Relaxed surfaces of HoHfGe (P4/nmm)

Miller indices refer to the conventional cell with roughly a = 4.2 Å, c = 7.8 Å. A slab's termination, or an adsorbate's site, needn't be the most stable one. Unless it was free, the lattice is the bulk crystal's, which may come from another functional.

A (001) slab (4 Ge, 4 Hf and 4 Ho atoms), relaxed in r2SCAN:
12
Lattice="4.1542 0 0 0 4.1542 0 0 0 28.5246" pbc="T T F"
Ho 1.039 1.039 7.74
Ge 3.116 3.116 8.303
Hf 3.116 1.039 10.36
Hf 1.039 3.116 10.36
Ge 1.039 1.039 12.413
Ho 3.116 3.116 13.062
Ho 1.039 1.039 15.463
Ge 3.116 3.116 16.112
Hf 3.116 1.039 18.164
Hf 1.039 3.116 18.164
Ge 1.039 1.039 20.222
Ho 3.116 3.116 20.785

A (111) slab (8 Ge, 8 Hf and 8 Ho atoms), relaxed in r2SCAN:
24
Lattice="5.8749 0 0 2.9374 8.3367 0 0 0 24.892" pbc="T T F"
Ge 5.875 0.332 7.713
Ho 2.937 0.965 8.02
Hf 4.408 6.344 8.34
Hf 7.342 6.344 8.34
Ho 5.875 3.218 8.78
Ge 2.937 3.902 8.865
Ge 5.875 7.661 10.42
Ho 2.937 8.286 10.694
Hf 4.412 5.249 11.08
Hf 7.338 5.249 11.08
Ho 2.937 2.198 11.475
Ge 5.875 2.818 11.7
Ge 2.937 6.61 13.192
Ho 5.875 7.23 13.417
Hf 1.475 4.18 13.812
Hf 4.4 4.18 13.812
Ho 5.875 1.142 14.198
Ge 2.937 1.767 14.472
Ge 5.875 5.526 16.027
Ho 2.937 6.21 16.112
Hf 1.47 3.084 16.552
Hf 4.405 3.084 16.552
Ho 2.937 0.127 16.872
Ge 5.875 0.76 17.179

A (100) slab (6 Ge, 6 Hf and 6 Ho atoms), relaxed in r2SCAN:
18
Lattice="4.1542 0 0 0 7.802 0 0 0 25.7254" pbc="T T F"
Hf 3.116 0.251 7.657
Ho 1.039 5.153 7.719
Ge 1.039 2.071 7.795
Ge 3.116 5.835 9.639
Hf 1.039 0.027 9.762
Ho 3.116 2.763 9.792
Hf 3.116 0.005 11.847
Ho 1.039 5.126 11.798
Ge 1.039 2.067 11.867
Ho 3.116 2.676 13.927
Ge 3.116 5.735 13.859
Hf 1.039 7.797 13.879
Ho 1.039 5.039 15.933
Hf 3.116 7.775 15.963
Ge 1.039 1.967 16.086
Ge 3.116 5.731 17.93
Ho 3.116 2.649 18.006
Hf 1.039 7.551 18.068

A (211) slab (12 Ge, 12 Hf and 12 Ho atoms), relaxed in r2SCAN:
36
Lattice="8.8391 0 0 3.9047 8.4284 0 0 0 25.8404" pbc="T T F"
Ho 5.8 7.115 7.889
Hf 11.167 6.553 8.136
Ge 2.246 1.502 8.468
Ge 8.492 5.948 8.463
Hf 8.413 0.745 8.849
Ho 4.996 0.281 9.202
Hf 9.328 3.481 9.521
Ho 3.815 3.835 9.485
Ge 6.607 2.6 10.101
Ge 4.213 6.722 10.239
Hf 10.279 5.927 10.775
Ho 6.93 5.479 10.982
Ho 1.896 0.658 11.296
Hf 7.396 0.157 11.579
Ge 2.293 3.522 11.987
Ge 8.509 7.837 12.03
Hf 8.387 2.819 12.358
Ho 5.017 2.308 12.676
Ho 3.822 5.882 13.165
Hf 9.291 5.371 13.482
Ge 0.33 0.353 13.81
Ge 6.546 4.668 13.854
Hf 10.283 8.033 14.261
Ho 6.943 7.532 14.544
Ho 1.909 2.711 14.858
Hf 7.399 2.263 15.066
Ge 4.626 1.468 15.601
Ge 11.071 5.59 15.739
Hf 8.35 4.709 16.319
Ho 5.024 4.355 16.355
Ho 3.843 7.909 16.638
Hf 9.265 7.445 16.992
Ge 9.186 2.242 17.378
Ge 6.593 6.688 17.373
Hf 6.511 1.637 17.704
Ho 3.039 1.075 17.952

A (221) slab (16 Ge, 16 Hf and 16 Ho atoms), relaxed in r2SCAN with the first 19 atoms held:
48
Lattice="5.8749 0 0 2.9374 15.8782 0 0 0 26.5078" pbc="T T F"
Ho 2.937 9.497 11.055
Ho 5.875 11.875 11.502
Ge 2.937 12.506 11.621
Hf 1.469 6.581 12
Hf 4.406 6.581 12
Ge 2.937 0.656 12.379
Ho 5.875 1.286 12.498
Ho 2.937 3.664 12.946
Ge 5.875 4.295 13.064
Hf 4.406 14.248 13.443
Hf 7.344 14.248 13.443
Ge 2.937 8.323 13.823
Ho 5.875 8.954 13.941
Ho 2.937 11.331 14.389
Ge 5.875 11.962 14.508
Hf 1.469 6.037 14.887
Hf 4.406 6.037 14.887
Ge 5.875 0.112 15.266
Ho 2.937 0.743 15.385
Hf 4.406 15.289 7.785
Hf 7.344 15.289 7.785
Ge 2.937 9.365 8.083
Ho 5.875 10.038 8.281
Ho 2.937 12.398 8.654
Ge 5.875 13.025 8.664
Hf 1.466 7.18 9.106
Hf 4.409 7.18 9.106
Ge 5.875 1.2 9.414
Ho 2.937 1.791 9.637
Ho 5.875 4.212 10.082
Ge 2.937 4.881 10.072
Hf 4.407 14.774 10.582
Hf 7.343 14.774 10.582
Ge 5.875 8.839 10.929
Ho 5.875 3.118 15.77
Ge 2.937 3.78 15.935
Hf 4.405 13.692 16.441
Hf 7.345 13.692 16.441
Ge 5.875 7.736 16.83
Ho 2.937 8.424 16.807
Ho 5.875 10.763 17.173
Ge 2.937 11.438 17.347
Hf 1.473 5.419 17.768
Hf 4.402 5.419 17.768
Ge 5.875 15.483 18.103
Ho 5.875 0.296 18.176
Ho 2.937 2.542 18.561
Ge 5.875 3.224 18.752

A (311) slab (16 Ge, 16 Hf and 16 Ho atoms), relaxed in r2SCAN:
48
Lattice="8.8391 0 0 -2.9819 11.7586 0 0 0 26.1052" pbc="T T F"
Ho -1.105 10.049 7.922
Hf 4.276 9.46 8.097
Ge 1.604 8.825 8.359
Ge 2.237 1.022 8.861
Hf 2.238 6.245 9.102
Ho 5.775 6.685 9.071
Hf 8.425 0.215 9.163
Ho 2.012 11.485 9.444
Ge -0.358 5.454 9.58
Hf 0.488 2.869 10.2
Ho 3.821 3.206 10.193
Ge 6.147 9.375 10.21
Ge 6.615 1.916 10.631
Hf 3.398 8.513 10.633
Ho 0.011 8.059 10.788
Ge 4.205 5.906 11.394
Ho -1.083 11.564 11.56
Hf 1.454 5.144 11.73
Hf 4.405 11.038 11.78
Ho 6.946 4.642 11.958
Ge 1.614 10.215 12.119
Ge 2.277 2.555 12.599
Hf 8.385 1.785 12.901
Ho 5.753 8.087 12.955
Ho 5.039 1.213 13.151
Hf 2.407 7.516 13.204
Ge -0.325 6.746 13.507
Ge -2.643 10.844 13.986
Ho 3.846 4.658 14.147
Hf 3.405 10.021 14.325
Hf 0.499 4.157 14.375
Ho 0.053 9.495 14.546
Ge 6.587 3.395 14.711
Ho 1.941 1.242 15.318
Hf 7.394 0.788 15.472
Ge 4.176 7.385 15.474
Ho 6.971 6.095 15.912
Hf 1.464 6.432 15.906
Ge 1.663 11.684 15.895
Ge 2.31 3.846 16.526
Ho 5.797 9.574 16.661
Hf 2.366 9.086 16.942
Ho 5.017 2.616 17.034
Hf -0.286 3.056 17.004
Ge -0.285 8.279 17.244
Ge 0.349 0.476 17.746
Hf 3.533 11.599 18.008
Ho 0.076 11.011 18.183

A (110) slab (16 Ge, 16 Hf and 16 Ho atoms), relaxed in r2SCAN:
48
Lattice="5.8749 0 0 0 15.6041 0 0 0 27.0898" pbc="T T F"
Hf 1.469 0 7.83
Hf 4.406 0 7.83
Ge 0 2.054 9.111
Ge 2.937 13.55 9.111
Ho 2.937 2.682 9.193
Ho 0 5.052 9.199
Ge 2.937 5.74 9.171
Ge 0 9.864 9.171
Ho 2.937 10.552 9.199
Ho 0 12.922 9.193
Hf 1.469 7.802 10.444
Hf 4.406 7.802 10.444
Hf 1.469 0 10.68
Hf 4.406 0 10.68
Ge 0 5.795 12
Ge 2.937 9.809 12
Ge 2.937 2.046 12.108
Ho 0 2.695 12.113
Ho 2.937 5.089 12.071
Ho 0 10.515 12.071
Ho 2.937 12.909 12.113
Ge 0 13.558 12.108
Hf 1.469 7.802 13.492
Hf 4.406 7.802 13.492
Hf 1.469 0 13.597
Hf 4.406 0 13.597
Ho 2.937 2.713 15.019
Ho 0 5.107 14.977
Ge 2.937 5.756 14.982
Ge 0 9.848 14.982
Ho 2.937 10.497 14.977
Ho 0 12.891 15.019
Ge 0 2.007 15.09
Ge 2.937 13.597 15.09
Hf 1.469 7.802 16.41
Hf 4.406 7.802 16.41
Hf 1.469 0 16.646
Hf 4.406 0 16.646
Ge 2.937 2.062 17.919
Ho 0 2.75 17.891
Ho 2.937 5.12 17.896
Ho 0 10.484 17.896
Ho 2.937 12.854 17.891
Ge 0 13.542 17.919
Ge 0 5.748 17.979
Ge 2.937 9.856 17.979
Hf 1.469 7.802 19.26
Hf 4.406 7.802 19.26

A (321) slab (20 Ge, 20 Hf and 20 Ho atoms), relaxed in r2SCAN:
60
Lattice="9.7666 0 0 0.9318 12.095 0 0 0 26.5216" pbc="T T F"
Ho 8.584 10.789 7.845
Hf 7.024 4.309 8.18
Ge 1.129 9.013 8.198
Ge 6.254 9.008 8.204
Hf 8.872 1.827 8.525
Ho 8.5 7.263 8.751
Ho 2.275 6.348 8.868
Hf 1.76 11.653 8.973
Ge 9.621 4.527 9.214
Ge 4.522 4.414 9.275
Hf 3.71 9.412 9.343
Ho 2.138 2.613 9.761
Hf 5.41 7.073 9.923
Ho 5.856 1.822 9.966
Ge 4.284 12.057 10.319
Ge 9.049 11.991 10.435
Hf 7.128 4.884 10.842
Ho 6.629 10.197 10.893
Ho 10.341 9.314 11.121
Hf 8.885 2.559 11.324
Ge 2.883 7.43 11.451
Ge 7.862 7.544 11.576
Hf 0.865 0.262 11.849
Ho 10.158 5.654 12.068
Ho 4.045 4.758 12.217
Hf 3.58 10.076 12.346
Ge 6.366 2.862 12.726
Ge 1.624 2.973 12.67
Hf 5.347 7.803 12.893
Ho 3.915 1.073 13.077
Ho 7.618 0.217 13.444
Hf 7.118 5.582 13.629
Ge 6.1 10.524 13.795
Ge 1.075 10.413 13.852
Hf 8.885 3.31 14.176
Ho 8.42 8.627 14.305
Ho 2.307 7.732 14.454
Hf 0.902 1.029 14.672
Ge 4.604 5.842 14.946
Ge 9.582 5.956 15.071
Hf 3.58 10.827 15.198
Ho 2.124 4.072 15.401
Ho 5.836 3.188 15.628
Hf 5.337 8.502 15.679
Ge 3.416 1.395 16.086
Ge 8.182 1.329 16.203
Hf 7.055 6.312 16.598
Ho 6.61 11.564 16.556
Ho 10.328 10.772 16.761
Hf 8.756 3.974 17.179
Ge 7.943 8.972 17.247
Ge 2.844 8.858 17.308
Hf 0.938 1.733 17.549
Ho 10.19 7.037 17.653
Ho 3.965 6.123 17.771
Hf 3.593 11.559 17.997
Ge 1.57 4.373 18.323
Ge 6.211 4.377 18.318
Hf 5.442 9.077 18.341
Ho 3.881 2.596 18.677

A (110) slab (8 Ge, 8 Hf and 8 Ho atoms), relaxed in r2SCAN with the first 12 atoms held:
24
Lattice="5.8749 0 0 0 7.802 0 0 0 25.6211" pbc="T T F"
Ge 0 2.049 10.607
Ho 2.937 2.691 10.607
Ho 0 5.111 10.607
Ge 2.937 5.753 10.607
Hf 1.469 0 12.076
Hf 4.406 0 12.076
Ge 2.937 2.049 13.545
Ho 0 2.691 13.545
Ho 2.937 5.111 13.545
Ge 0 5.753 13.545
Hf 1.469 0 15.014
Hf 4.406 0 15.014
Ge 2.937 2.063 7.728
Ge 0 5.739 7.728
Ho 0 2.764 7.777
Ho 2.937 5.038 7.777
Hf 1.469 0 9.022
Hf 4.406 0 9.022
Ho 2.937 2.668 16.459
Ho 0 5.134 16.459
Ge 0 2.058 16.558
Ge 2.937 5.744 16.558
Hf 1.469 0 17.854
Hf 4.406 0 17.854

A (201) slab (12 Ge, 12 Hf and 12 Ho atoms), relaxed in r2SCAN:
36
Lattice="4.1542 0 0 0 16.1476 0 0 0 26.7606" pbc="T T F"
Ho 3.116 4.244 7.817
Ge 1.039 13.275 7.872
Hf 3.116 14.864 8.335
Hf 1.039 6.94 8.417
Ge 3.116 8.641 8.987
Ho 1.039 1.3 9.138
Ho 3.116 11.729 9.479
Ge 1.039 4.306 9.838
Hf 3.116 6.201 10.418
Hf 1.039 14.355 10.438
Ge 3.116 0.137 10.889
Ho 1.039 8.85 11.088
Ho 3.116 3.085 11.685
Ge 1.039 11.801 11.745
Hf 1.039 5.666 12.412
Hf 3.116 13.777 12.413
Ge 3.116 7.665 12.933
Ho 1.039 0.191 13.135
Ho 3.116 10.613 13.626
Ge 1.039 3.139 13.827
Hf 3.116 5.138 14.349
Hf 1.039 13.175 14.347
Ge 3.116 15.151 15.015
Ho 1.039 7.72 15.075
Ho 3.116 1.954 15.673
Ge 1.039 10.667 15.872
Hf 1.039 4.603 16.343
Hf 3.116 12.597 16.323
Ge 3.116 6.498 16.922
Ho 1.039 15.222 17.282
Ho 3.116 9.504 17.623
Ge 1.039 2.163 17.774
Hf 3.116 3.864 18.343
Hf 1.039 12.088 18.426
Ho 1.039 6.561 18.944
Ge 3.116 13.676 18.888

A (112) slab (10 Ge, 10 Hf and 10 Ho atoms), relaxed in r2SCAN:
30
Lattice="5.8749 0 0 0 9.7666 0 0 0 25.6175" pbc="T T F"
Ho 0 1.61 7.764
Ge 2.937 2.161 8.064
Hf 1.462 4.561 8.201
Hf 4.413 4.561 8.201
Ge 2.937 6.955 8.178
Ho 0 7.442 8.663
Ho 2.937 9.451 9.867
Ge 0 0.202 10.357
Hf 1.462 2.718 10.499
Hf 4.413 2.718 10.499
Ge 0 5.226 10.558
Ho 2.937 5.766 10.966
Ho 0 7.684 12.332
Ge 2.937 8.206 12.712
Hf 1.468 0.932 12.809
Hf 4.407 0.932 12.809
Ge 2.937 3.424 12.905
Ho 0 3.946 13.286
Ho 2.937 5.864 14.652
Ge 0 6.404 15.059
Hf 1.462 8.912 15.118
Hf 4.413 8.912 15.118
Ge 0 1.662 15.261
Ho 2.937 2.179 15.75
Ho 0 4.188 16.954
Ge 2.937 4.675 17.439
Hf 1.462 7.069 17.416
Hf 4.413 7.069 17.416
Ge 2.937 9.469 17.553
Ho 0 0.254 17.854

A (113) slab (12 Ge, 12 Hf and 12 Ho atoms), relaxed in r2SCAN:
36
Lattice="5.8749 0 0 2.9374 11.7698 0 0 0 27.1588" pbc="T T F"
Ho 5.875 0.195 7.865
Ge 2.937 0.669 8.221
Hf 1.462 3.024 8.809
Hf 4.413 3.024 8.809
Ge 2.937 5.38 9.25
Ho 5.875 9.795 9.665
Ho 5.875 5.756 9.819
Ge 2.937 10.18 10.127
Hf 1.463 0.802 10.746
Hf 4.412 0.802 10.746
Ge 5.875 3.234 11.248
Ho 2.937 7.482 11.409
Ho 2.937 3.675 11.751
Ge 5.875 7.903 11.973
Hf 4.406 10.351 12.636
Hf 7.344 10.351 12.636
Ge 2.937 1.01 13.226
Ho 5.875 5.264 13.463
Ho 5.875 1.454 13.696
Ge 2.937 5.709 13.933
Hf 4.407 8.137 14.522
Hf 7.343 8.137 14.522
Ge 2.937 10.585 15.186
Ho 2.937 3.043 15.408
Ho 5.875 11.007 15.75
Ge 5.875 3.484 15.91
Hf 4.412 5.917 16.413
Hf 7.338 5.917 16.413
Ge 5.875 8.308 17.032
Ho 5.875 0.962 17.34
Ho 2.937 8.693 17.493
Ge 2.937 1.338 17.909
Hf 1.462 3.694 18.35
Hf 4.413 3.694 18.35
Ge 2.937 6.049 18.938
Ho 5.875 6.523 19.294
